Relaxed crystal structures

ScMoSbO6 (P-6m2), relaxed in r2SCAN+rVV10:
{"group": "P-6m2", "cell": {"a": 5.561, "c": 5.451}, "sites": [["Sc", "1a", 0, 0, 0], ["Mo", "1b", 0, 0, 0.5], ["Sb", "1d", "1/3", "2/3", 0.5], ["O", "6n", 0.1581, 0.8419, 0.2763]]}

ScMoSbO6 (P21212), relaxed in r2SCAN+rVV10:
{"group": "P2_12_12", "cell": {"a": 5.108, "b": 5.284, "c": 8.905}, "sites": [["Sc", "2a", 0, 0, 0.024], ["Sb", "2b", 0, 0.5, 0.2636], ["Mo", "2b", 0, 0.5, 0.695], ["O", "4c", 0.2194, 0.6816, 0.1061], ["O", "4c", 0.2544, 0.6769, 0.8001], ["O", "4c", 0.1497, 0.2875, 0.578]]}

ScMoSbO6 (P21), relaxed in r2SCAN+rVV10:
{"group": "P2_1", "cell": {"a": 5.679, "b": 4.773, "c": 15.308, "beta": 94.87}, "sites": [["Mo", "2a", 0.6365, 0.02, 0.9274], ["Mo", "2a", 0.868, 1.0029, 0.072], ["Sc", "2a", 0.2056, 0.0045, 0.2439], ["Sb", "2a", 0.5705, -0.0004, 0.4141], ["Sc", "2a", 0.9297, 0.0014, 0.5855], ["Sb", "2a", 0.2863, -0.0002, 0.7568], ["O", "2a", 0.9161, 0.782, 0.9656], ["O", "2a", 0.5841, 0.2338, 0.0338], ["O", "2a", 0.1653, 0.7994, 0.1209], ["O", "2a", 0.8989, 0.2014, 0.191], ["O", "2a", 0.5225, 0.7925, 0.2994], ["O", "2a", 0.2783, 0.1796, 0.3679], ["O", "2a", 0.8642, 0.824, 0.4605], ["O", "2a", 0.6183, 0.2089, 0.5287], ["O", "2a", 0.2432, 0.7953, 0.6417], ["O", "2a", 0.9939, 0.1792, 0.7103], ["O", "2a", 0.5845, 0.8245, 0.8067], ["O", "2a", 0.3331, 0.2124, 0.8722]]}

ScMoSbO6 (Cmmm), relaxed in r2SCAN+rVV10:
{"group": "Cmmm", "cell": {"a": 6.663, "b": 6.653, "c": 9.447}, "sites": [["Sc", "2a", 0, 0, 0], ["Sc", "2c", 0.5, 0, 0.5], ["Mo", "4k", 0, 0, 0.3332], ["Sb", "4l", 0, 0.5, 0.1675], ["O", "4g", 0.3121, 0, 0], ["O", "8o", 0.2999, 0, 0.3257], ["O", "4j", 0, 0.191, 0.5], ["O", "8n", 0, 0.204, 0.1679]]}

ScAlMo2Sb2O12 (Cmmm), relaxed in r2SCAN+rVV10:
{"group": "Cmmm", "cell": {"a": 6.615, "b": 6.665, "c": 8.938}, "sites": [["Sc", "2a", 0, 0, 0], ["Al", "2c", 0.5, 0, 0.5], ["Mo", "4k", 0, 0, 0.3601], ["Sb", "4l", 0, 0.5, 0.176], ["O", "4g", 0.3119, 0, 0], ["O", "8o", 0.303, 0, 0.3453], ["O", "4j", 0, 0.2278, 0.5], ["O", "8n", 0, 0.2032, 0.1791]]}

ScMoSbO6 (P21), relaxed in r2SCAN+rVV10:
{"group": "P2_1", "cell": {"a": 5.678, "b": 4.77, "c": 30.622, "beta": 94.79}, "sites": [["Mo", "2a", 0.352, 0.02, 0.8849], ["Mo", "2a", 0.5797, 0.0003, 0.9578], ["Mo", "2a", 0.9211, 0.0183, 0.0426], ["Mo", "2a", 0.1519, 0.0044, 0.1144], ["Sc", "2a", 0.4891, 0.0055, 0.2006], ["Sb", "2a", 0.8535, 0.0008, 0.2857], ["Sc", "2a", 0.2116, 0.0018, 0.3716], ["Sb", "2a", 0.5707, 0.0012, 0.4572], ["Sc", "2a", 0.9293, 0.0013, 0.5428], ["Sb", "2a", 0.2879, 0.0012, 0.6285], ["Sc", "2a", 0.647, 0.0017, 0.714], ["Sb", "2a", 0.0024, 0.0012, 0.7997], ["O", "2a", 0.6323, 0.7843, 0.9041], ["O", "2a", 0.3003, 0.2318, 0.9382], ["O", "2a", 0.8846, 0.8059, 0.9834], ["O", "2a", 0.6144, 0.2094, 0.0167], ["O", "2a", 0.2006, 0.7838, 0.0614], ["O", "2a", 0.8668, 0.2353, 0.0959], ["O", "2a", 0.4504, 0.8007, 0.1392], ["O", "2a", 0.1825, 0.2028, 0.174], ["O", "2a", 0.8059, 0.7933, 0.2285], ["O", "2a", 0.5618, 0.1812, 0.2626], ["O", "2a", 0.1467, 0.8245, 0.309], ["O", "2a", 0.9014, 0.2104, 0.3429], ["O", "2a", 0.522, 0.7914, 0.4001], ["O", "2a", 0.2782, 0.1796, 0.4341], ["O", "2a", 0.8633, 0.823, 0.4803], ["O", "2a", 0.6194, 0.2113, 0.5142], ["O", "2a", 0.2392, 0.7914, 0.5715], ["O", "2a", 0.9952, 0.1793, 0.6054], ["O", "2a", 0.5806, 0.8232, 0.6516], ["O", "2a", 0.3366, 0.2113, 0.6856], ["O", "2a", 0.9595, 0.7958, 0.7423], ["O", "2a", 0.7102, 0.1803, 0.7764], ["O", "2a", 0.3007, 0.8261, 0.8246], ["O", "2a", 0.0488, 0.2145, 0.8573]]}

ScMoSbO6 (P21), relaxed in r2SCAN+rVV10:
{"group": "P2_1", "cell": {"a": 5.683, "b": 4.722, "c": 15.115, "beta": 91.72}, "sites": [["Mo", "2a", 0.6431, -0.0124, 0.9281], ["Mo", "2a", 0.8537, 0, 0.0732], ["Sc", "2a", 0.547, 0.0015, 0.2445], ["Sb", "2a", 0.9016, 0.0064, 0.4155], ["Sc", "2a", 0.5709, 0.0013, 0.5855], ["Sb", "2a", 0.9347, 0.0105, 0.7528], ["O", "2a", 0.8919, 0.2611, 0.9711], ["O", "2a", 0.6051, 0.7256, 0.0314], ["O", "2a", 0.8375, 0.7677, 0.1896], ["O", "2a", 0.6018, 0.2207, 0.1262], ["O", "2a", 0.8439, 0.2526, 0.3057], ["O", "2a", 0.6423, 0.7906, 0.3588], ["O", "2a", 0.8673, 0.7613, 0.5254], ["O", "2a", 0.6534, 0.2215, 0.4733], ["O", "2a", 0.8754, 0.2525, 0.6439], ["O", "2a", 0.6753, 0.786, 0.6982], ["O", "2a", 0.908, 0.7795, 0.8668], ["O", "2a", 0.6754, 0.2135, 0.8128]]}

ScMoSbO6 (Pna21), relaxed in r2SCAN+rVV10:
{"group": "Pna2_1", "cell": {"a": 11.581, "b": 5.231, "c": 7.552}, "sites": [["Sb", "4a", 0.0296, 0.5598, 0.265], ["Sc", "4a", 0.1365, 0.031, 0.9657], ["Mo", "4a", 0.1465, 0.0577, 0.4721], ["O", "4a", 0.9725, 0.2237, 0.0014], ["O", "4a", 0.9747, 0.2622, 0.4181], ["O", "4a", 0.2324, 0.3795, 0.034], ["O", "4a", 0.2055, 0.372, 0.4183], ["O", "4a", 0.1409, 0.9638, 0.2377], ["O", "4a", 0.1098, 0.1923, 0.7152]]}

ScMoSbO6 (P-1), relaxed in r2SCAN+rVV10:
{"group": "P-1", "cell": {"a": 5.365, "b": 6.861, "c": 9.653, "alpha": 71.73, "beta": 84.6, "gamma": 93.27}, "sites": [["Sb", "2i", 0.26, 0.1505, 0.9723], ["Sc", "2i", 0.2542, 0.8445, 0.3045], ["Mo", "2i", 0.691, 0.7008, 0.5785], ["O", "2i", 0.0556, 0.9095, 0.1255], ["O", "2i", 0.5332, -0.0055, 0.1366], ["O", "2i", 0.4083, 0.7785, 0.5085], ["O", "2i", -0.0916, 0.7089, 0.4291], ["O", "2i", 0.8028, 0.8661, 0.6713], ["O", "2i", 0.6398, 0.4433, 0.7003]]}

ScMoSbO6 (Pc), relaxed in r2SCAN+rVV10:
{"group": "Pc", "cell": {"a": 9.51, "b": 4.784, "c": 10.332, "beta": 117.95}, "sites": [["Mo", "2a", 0.013, 0.249, 0.03], ["Mo", "2a", 0.1508, 0.2434, 0.3167], ["Sc", "2a", 0.3343, 0.2391, 0.6562], ["Sb", "2a", 0.4884, 0.249, 0.9958], ["Sc", "2a", 0.6646, 0.2492, 0.343], ["Sb", "2a", 0.8246, 0.2675, 0.6804], ["O", "2a", 0.9694, 0.0209, 0.1744], ["O", "2a", 0.1864, 0.4707, 0.1724], ["O", "2a", 0.1368, 0.0346, 0.4929], ["O", "2a", 0.3381, 0.4521, 0.4847], ["O", "2a", 0.3139, 0.0352, 0.833], ["O", "2a", 0.5215, 0.417, 0.843], ["O", "2a", 0.4766, 0.0811, 0.1602], ["O", "2a", 0.6713, 0.4436, 0.1648], ["O", "2a", 0.6463, 0.0604, 0.5159], ["O", "2a", 0.854, 0.455, 0.523], ["O", "2a", 0.8166, 0.0821, 0.8463], ["O", "2a", 0.0086, 0.4711, 0.8414]]}

ScMoSbO6 (P-1), relaxed in r2SCAN+rVV10:
{"group": "P-1", "cell": {"a": 6.96, "b": 5.314, "c": 7.946, "alpha": 101, "beta": 89.28, "gamma": 117.06}, "sites": [["Sc", "2i", 0.2278, 0.3244, 0.059], ["Sb", "2i", 0.6521, 0.1568, 0.1856], ["Mo", "2i", 0.0937, 0.862, 0.3364], ["O", "2i", 0.1096, 0.8644, 0.9439], ["O", "2i", 0.5187, 0.258, 0.9934], ["O", "2i", 0.2764, 0.1972, 0.2861], ["O", "2i", 0.8313, 0.6409, 0.2066], ["O", "2i", 0.2204, 0.6478, 0.264], ["O", "2i", 0.0897, 0.8688, 0.5587]]}

ScMoSbO6 (P-1), relaxed in r2SCAN:
{"group": "P-1", "cell": {"a": 5.444, "b": 6.944, "c": 9.846, "alpha": 69.94, "beta": 85.03, "gamma": 92.82}, "sites": [["Sb", "2i", 0.2588, 0.148, 0.9666], ["Sc", "2i", 0.2586, 0.8519, 0.303], ["Mo", "2i", 0.6986, 0.7007, 0.5788], ["O", "2i", 0.0547, 0.9172, 0.127], ["O", "2i", 0.5307, 0.9975, 0.1331], ["O", "2i", 0.4248, 0.7785, 0.5009], ["O", "2i", 0.9257, 0.7219, 0.4358], ["O", "2i", 0.7881, 0.859, 0.6761], ["O", "2i", 0.6509, 0.4397, 0.6966]]}

ScMoSbO6 (C2/c), relaxed in r2SCAN+rVV10:
{"group": "C2/c", "cell": {"a": 17.247, "b": 10.591, "c": 5.123, "beta": 102.79}, "sites": [["Sc", "4e", 0, 0.1275, 0.25], ["Sc", "4e", 0, 0.6118, 0.25], ["Mo", "8f", 0.1517, 0.1103, 0.8862], ["Sb", "8f", 0.1395, 0.3697, 0.3841], ["O", "8f", 0.0698, 0.0327, 0.636], ["O", "8f", 0.0997, 0.2167, 0.0792], ["O", "8f", 0.0528, 0.2802, 0.5065], ["O", "8f", 0.0781, 0.5251, 0.5752], ["O", "8f", 0.2086, 0.2127, 0.7473], ["O", "8f", 0.2159, 0.0308, 0.1467]]}

ScMoSbO6 (Pbca), relaxed in r2SCAN+rVV10:
{"group": "Pbca", "cell": {"a": 17.509, "b": 10.62, "c": 5.03}, "sites": [["Sc", "8c", 0.7687, 0.8682, 0.4106], ["Mo", "8c", 0.915, 0.8591, 0.956], ["Sb", "8c", 0.8763, 0.1293, 0.443], ["O", "8c", 0.8359, 0.7858, 0.7515], ["O", "8c", 0.8631, 0.9616, 0.1928], ["O", "8c", 0.7916, 0.0366, 0.6171], ["O", "8c", 0.8142, 0.287, 0.6553], ["O", "8c", 0.9619, 0.9663, 0.7633], ["O", "8c", 0.9779, 0.7811, 0.1712]]}

ScMoSbO6 (P-1), relaxed in r2SCAN+rVV10:
{"group": "P-1", "cell": {"a": 4.955, "b": 5.517, "c": 8.681, "alpha": 91.11, "beta": 105.97, "gamma": 92.45}, "sites": [["Sc", "2i", 0.0784, 0.33, 0.1496], ["Mo", "2i", 0.4012, 0.1787, 0.8447], ["Sb", "2i", 0.3083, 0.7381, 0.5037], ["O", "2i", 0.1257, 0.9436, 0.768], ["O", "2i", 0.2137, 0.4336, 0.7751], ["O", "2i", 0.2275, 0.6669, 0.0749], ["O", "2i", 0.3382, 0.4078, 0.3745], ["O", "2i", 0.3572, 0.158, 0.0508], ["O", "2i", 0.4876, 0.9203, 0.3547]]}

ScMoSbO6 (P-1), relaxed in r2SCAN:
{"group": "P-1", "cell": {"a": 4.972, "b": 5.562, "c": 8.738, "alpha": 91.65, "beta": 105.81, "gamma": 92.85}, "sites": [["Sc", "2i", 0.0781, 0.3336, 0.1488], ["Mo", "2i", 0.3997, 0.1761, 0.8457], ["Sb", "2i", 0.313, 0.7382, 0.5045], ["O", "2i", 0.133, 0.9341, 0.7698], ["O", "2i", 0.2089, 0.4241, 0.7772], ["O", "2i", 0.2307, 0.6663, 0.0741], ["O", "2i", 0.3402, 0.4081, 0.3728], ["O", "2i", 0.3524, 0.1573, 0.0493], ["O", "2i", 0.4894, 0.919, 0.3557]]}
